Relaxed structures: Imm2 Cu2SnTe3(010) on R3m InGaZnO4(11-20)

6 cells of Cu2SnTe3(010) on 3 of InGaZnO4(11-20), with [001] along [4-40-1]; the film is strained by −1.6% and −4.9% in the plane and +3.5% along its normal. The learned potential PET-MAD placed the film on the substrate, for up to three pairs of terminations. DFT then relaxed up to 6 Å on each side of the interface, with the rest of the substrate held and the rest of the film rigid, and the same atoms of each slab alone.

The interface (24 Cu, 33 Ga, 33 In, 132 O, 12 Sn, 36 Te and 33 Zn atoms), relaxed in r2SCAN+rVV10:
303
Lattice="7.6439 8.5737 0 -9.5549 8.5737 0 0 0 44.8" pbc="T T F"
O -1.844 4.18 7.122
O -5.666 12.754 7.122
O 0.067 12.754 7.122
O 0.313 2.14 7.232
O -7.63 7.833 7.152
O -1.897 7.833 7.152
O 3.836 7.833 7.152
O -3.509 10.713 7.232
O 2.224 10.713 7.232
O -3.95 5.733 7.265
O 1.783 5.733 7.265
O -2.039 14.306 7.265
In -3.798 3.436 7.38
In 1.935 3.436 7.38
Ga -2.104 6.018 7.393
Ga 3.629 6.018 7.393
In -1.887 12.01 7.38
Ga -0.193 14.592 7.393
Zn -9.189 8.854 7.491
Zn -3.456 8.854 7.491
Zn 2.277 8.854 7.491
In -0.932 3.05 8.793
O -4.706 8.067 8.76
O 1.027 8.067 8.76
O 6.76 8.067 8.76
Zn -6.638 8.566 8.774
Zn -0.905 8.566 8.774
Zn 4.828 8.566 8.774
O -6.641 10.573 8.792
O -0.909 10.573 8.792
O 4.824 10.573 8.792
In -4.754 11.623 8.793
In 0.979 11.623 8.793
O -6.696 6.097 8.937
Ga -4.809 6.088 8.874
O -0.962 6.097 8.937
Ga 0.924 6.088 8.874
O 4.77 6.097 8.937
Ga -2.898 14.662 8.874
O 0.88 4.138 9.106
O -2.942 12.712 9.106
O 2.791 12.712 9.106
O -0.022 1.94 10.522
In 1.912 2.963 10.549
O -1.945 4.095 10.516
O -3.817 6.177 10.531
O 1.916 6.177 10.531
O -7.597 8.072 10.486
O -1.864 8.072 10.486
O 3.869 8.072 10.486
Zn -3.801 8.552 10.543
Zn 1.932 8.552 10.543
O -3.844 10.513 10.522
O 1.889 10.513 10.522
In -1.91 11.536 10.549
In 3.823 11.536 10.549
O -5.767 12.669 10.516
O -0.034 12.669 10.516
O -1.906 14.751 10.531
Zn -1.89 17.125 10.543
Ga -1.917 6.053 10.553
Ga 3.816 6.053 10.553
Ga -0.006 14.627 10.553
In -0.956 3.033 12.179
O 0.955 4.107 12.179
O -6.688 6.074 12.179
Ga -4.777 6.055 12.179
O -0.956 6.074 12.179
Ga 0.955 6.055 12.179
O 4.777 6.074 12.179
O -4.777 8.024 12.179
O 0.955 8.024 12.179
O 6.688 8.024 12.179
Zn -6.688 8.58 12.179
Zn -0.956 8.58 12.179
Zn 4.777 8.58 12.179
O -6.688 10.547 12.179
O -0.956 10.547 12.179
O 4.777 10.547 12.179
In -4.777 11.607 12.179
In 0.955 11.607 12.179
O -2.867 12.68 12.179
O 2.866 12.68 12.179
Ga -2.867 14.629 12.179
Zn 0 0.006 13.834
O 0 1.974 13.834
In 1.911 3.033 13.834
O -1.911 4.107 13.834
O -3.822 6.074 13.834
Ga -1.911 6.055 13.834
O 1.911 6.074 13.834
Ga 3.822 6.055 13.834
O -7.644 8.024 13.834
O -1.911 8.024 13.834
O 3.822 8.024 13.834
Zn -3.822 8.58 13.834
Zn 1.911 8.58 13.834
O -3.822 10.547 13.834
O 1.911 10.547 13.834
In -1.911 11.607 13.834
In 3.822 11.607 13.834
O -5.733 12.68 13.834
O 0 12.68 13.834
O -1.911 14.647 13.834
Ga 0 14.629 13.834
In -0.956 3.033 15.489
O 0.955 4.107 15.489
O -6.688 6.074 15.489
Ga -4.777 6.055 15.489
O -0.956 6.074 15.489
Ga 0.955 6.055 15.489
O 4.777 6.074 15.489
O -4.777 8.024 15.489
O 0.955 8.024 15.489
O 6.688 8.024 15.489
Zn -6.688 8.58 15.489
Zn -0.956 8.58 15.489
Zn 4.777 8.58 15.489
O -6.688 10.547 15.489
O -0.956 10.547 15.489
O 4.777 10.547 15.489
In -4.777 11.607 15.489
In 0.955 11.607 15.489
O -2.867 12.68 15.489
O 2.866 12.68 15.489
Ga -2.867 14.629 15.489
Zn 0 0.006 17.143
O 0 1.974 17.143
In 1.911 3.033 17.143
O -1.911 4.107 17.143
O -3.822 6.074 17.143
Ga -1.911 6.055 17.143
O 1.911 6.074 17.143
Ga 3.822 6.055 17.143
O -7.644 8.024 17.143
O -1.911 8.024 17.143
O 3.822 8.024 17.143
Zn -3.822 8.58 17.143
Zn 1.911 8.58 17.143
O -3.822 10.547 17.143
O 1.911 10.547 17.143
In -1.911 11.607 17.143
In 3.822 11.607 17.143
O -5.733 12.68 17.143
O 0 12.68 17.143
O -1.911 14.647 17.143
Ga 0 14.629 17.143
In -0.956 3.033 18.799
O 0.955 4.107 18.799
O -6.688 6.074 18.799
Ga -4.777 6.055 18.799
O -0.956 6.074 18.799
Ga 0.955 6.055 18.799
O 4.777 6.074 18.799
O -4.777 8.024 18.799
O 0.955 8.024 18.799
O 6.688 8.024 18.799
Zn -6.688 8.58 18.799
Zn -0.956 8.58 18.799
Zn 4.777 8.58 18.799
O -6.688 10.547 18.799
O -0.956 10.547 18.799
O 4.777 10.547 18.799
In -4.777 11.607 18.799
In 0.955 11.607 18.799
O -2.867 12.68 18.799
O 2.866 12.68 18.799
Ga -2.867 14.629 18.799
Ga -1.932 6.04 20.422
O 1.914 6.072 20.438
Ga 3.81 6.052 20.415
O -1.921 8.024 20.435
Zn 1.948 8.587 20.386
O 1.931 10.531 20.383
In -1.918 11.555 20.406
In 3.839 11.575 20.441
Ga 0.013 14.615 20.431
O -1.884 14.742 20.422
O 0.011 1.983 20.506
In 1.92 3.016 20.46
O -1.923 4.078 20.451
O -3.844 6.113 20.472
O -7.6 8.059 20.496
O 3.853 8.058 20.489
Zn -9.52 8.582 20.456
Zn -3.831 8.556 20.466
O -3.856 10.518 20.453
O -5.753 12.662 20.475
O -0.008 12.673 20.471
O -2.953 12.728 21.861
O -0.959 5.987 22.025
O 4.81 6.166 22.001
O 0.904 8.089 21.979
O 2.789 12.662 21.986
O 0.994 4.109 22.145
Ga 0.912 6.101 22.084
O -6.681 6.188 22.077
Zn -0.983 8.589 22.107
O -0.981 10.568 22.117
In 0.986 11.451 22.104
Ga -2.863 14.66 22.058
In -0.922 3.042 22.201
Ga -4.775 6.052 22.16
O -4.695 8.052 22.238
O 6.816 8.052 22.239
Zn -6.618 8.525 22.18
Zn 4.868 8.586 22.173
O -6.656 10.51 22.211
O 4.829 10.553 22.168
In -4.759 11.606 22.162
Ga 3.69 6.04 23.534
Zn 2.121 8.485 23.469
Ga -2.072 6.023 23.61
O 1.876 6.328 23.643
O 2.147 10.407 23.569
In -1.91 11.96 23.55
O -1.951 14.308 23.645
Ga -0.111 14.542 23.609
In 2.006 3.16 23.739
O -1.882 7.862 23.678
Zn -3.53 8.839 23.656
O -3.555 10.748 23.749
In 3.805 11.83 23.673
O 0.075 12.658 23.658
O -5.72 12.811 23.739
O -1.893 4.113 23.776
O -3.927 5.745 23.782
Zn -9.393 8.649 23.838
O 0.142 2.009 23.929
O 4.006 7.852 23.91
O -7.573 7.799 24.058
Cu 0.012 2.768 25.849
Cu -6.751 8.142 25.814
Cu 4.165 7.908 25.927
Te -0.614 5.275 25.99
Te -2.956 15.822 26.037
Te -4.204 7.97 26.106
Te 3.354 10.279 26.199
Te 0.323 12.989 26.185
Te -7.046 10.754 26.351
Cu -2.076 13.543 26.62
Cu -2.916 5.904 26.682
Cu 0.954 10.633 26.687
Te 3.127 6.739 28.06
Sn 0.274 6.573 28.29
Sn -3.146 9.4 28.267
Te -0.686 2.298 28.368
Sn 3.395 3.904 28.372
Te -0.285 9.353 28.386
Te -3.329 12.252 28.36
Te -7.171 7.925 28.489
Sn -2.32 16.666 28.586
Sn 4.187 10.928 28.731
Te -3.958 5.084 28.802
Sn 0.865 13.75 28.756
Cu 3.77 7.375 30.506
Cu 0.596 10.239 30.622
Cu -2.587 13.141 30.637
Cu 0.072 3.166 30.686
Cu -6.343 8.918 30.708
Te -0.569 5.608 30.779
Te -3.855 8.508 30.807
Te -6.994 11.352 30.794
Cu -3.019 6.146 30.896
Te 3.046 9.757 30.923
Te -3.323 15.533 30.88
Te -0.153 12.614 30.992
Te -1.006 2.009 32.725
Te -4.191 4.867 32.725
Te 2.816 6.296 32.725
Te -7.375 7.725 32.725
Te -0.369 9.154 32.725
Te -3.554 12.012 32.725
Cu 0.342 6.743 32.843
Cu -2.843 9.601 32.843
Cu 4.164 11.03 32.843
Cu -6.028 12.459 32.843
Cu 0.979 13.888 32.843
Cu -2.206 16.746 32.843
Te -0.473 5.837 35.076
Te -3.658 8.695 35.076
Te 3.349 10.124 35.076
Te -6.843 11.553 35.076
Te 0.164 12.982 35.076
Te -3.021 15.84 35.076
Sn -0.114 3.033 35.177
Sn -3.299 5.891 35.177
Sn 3.708 7.32 35.177
Sn -6.484 8.749 35.177
Sn 0.523 10.178 35.177
Sn -2.662 13.036 35.177
Cu 0.646 7.107 36.934
Cu -2.539 9.965 36.934
Cu 4.468 11.394 36.934
Cu -5.724 12.823 36.934
Cu 1.283 14.252 36.934
Cu -1.902 17.11 36.934
Te -0.862 2.191 37.683
Te -4.047 5.049 37.683
Te 2.96 6.478 37.683
Te -7.232 7.907 37.683
Te -0.225 9.336 37.683
Te -3.41 12.194 37.683

The strained slab of Imm2 Cu2SnTe3(010) alone (24 Cu, 12 Sn and 36 Te atoms), relaxed in r2SCAN+rVV10:
72
Lattice="7.6439 8.5737 0 -9.5549 8.5737 0 0 0 25.6" pbc="T T F"
Te -0.526 5.735 6.883
Te -3.712 8.593 6.883
Te 3.314 10.046 6.884
Te -6.898 11.451 6.884
Te 0.129 12.904 6.884
Te -3.055 15.761 6.884
Cu 0.356 3.513 7.66
Cu -2.827 6.371 7.66
Cu 4.193 7.818 7.656
Cu -6.014 9.228 7.661
Cu 1.006 10.676 7.655
Cu -2.178 13.533 7.655
Sn 0.236 6.609 9.373
Sn -2.95 9.469 9.373
Sn 4.058 10.897 9.386
Sn -6.136 12.326 9.373
Sn 0.872 13.755 9.386
Sn -2.313 16.614 9.387
Te -0.764 2.269 9.536
Te -3.95 5.128 9.536
Te 3.059 6.557 9.517
Te -7.135 7.985 9.538
Te -0.126 9.416 9.517
Te -3.312 12.275 9.518
Cu 0.034 3.184 11.784
Te -0.669 5.606 11.82
Cu -3.151 6.042 11.783
Cu 3.849 7.463 11.773
Te -3.854 8.464 11.82
Cu -6.336 8.901 11.784
Te 3.147 9.885 11.825
Cu 0.664 10.321 11.773
Te -7.039 11.322 11.82
Te -0.038 12.743 11.825
Cu -2.521 13.18 11.773
Te -3.223 15.601 11.825
Te -1.008 2.001 13.759
Te -4.193 4.859 13.759
Te 2.814 6.288 13.759
Te -7.378 7.717 13.759
Te -0.371 9.146 13.759
Te -3.556 12.004 13.759
Cu 0.34 6.735 13.877
Cu -2.845 9.593 13.877
Cu 4.162 11.022 13.877
Cu -6.03 12.451 13.877
Cu 0.977 13.88 13.877
Cu -2.208 16.738 13.877
Te -0.476 5.829 16.11
Te -3.661 8.687 16.11
Te 3.346 10.116 16.11
Te -6.846 11.545 16.11
Te 0.161 12.974 16.11
Te -3.024 15.832 16.11
Sn -0.117 3.025 16.211
Sn -3.302 5.883 16.211
Sn 3.705 7.312 16.211
Sn -6.487 8.741 16.211
Sn 0.52 10.17 16.211
Sn -2.665 13.028 16.211
Cu 0.643 7.099 17.969
Cu -2.542 9.957 17.969
Cu 4.465 11.386 17.969
Cu -5.726 12.815 17.969
Cu 1.28 14.244 17.969
Cu -1.905 17.102 17.969
Te -0.865 2.183 18.717
Te -4.05 5.041 18.717
Te 2.957 6.47 18.717
Te -7.235 7.899 18.717
Te -0.228 9.328 18.717
Te -3.413 12.186 18.717
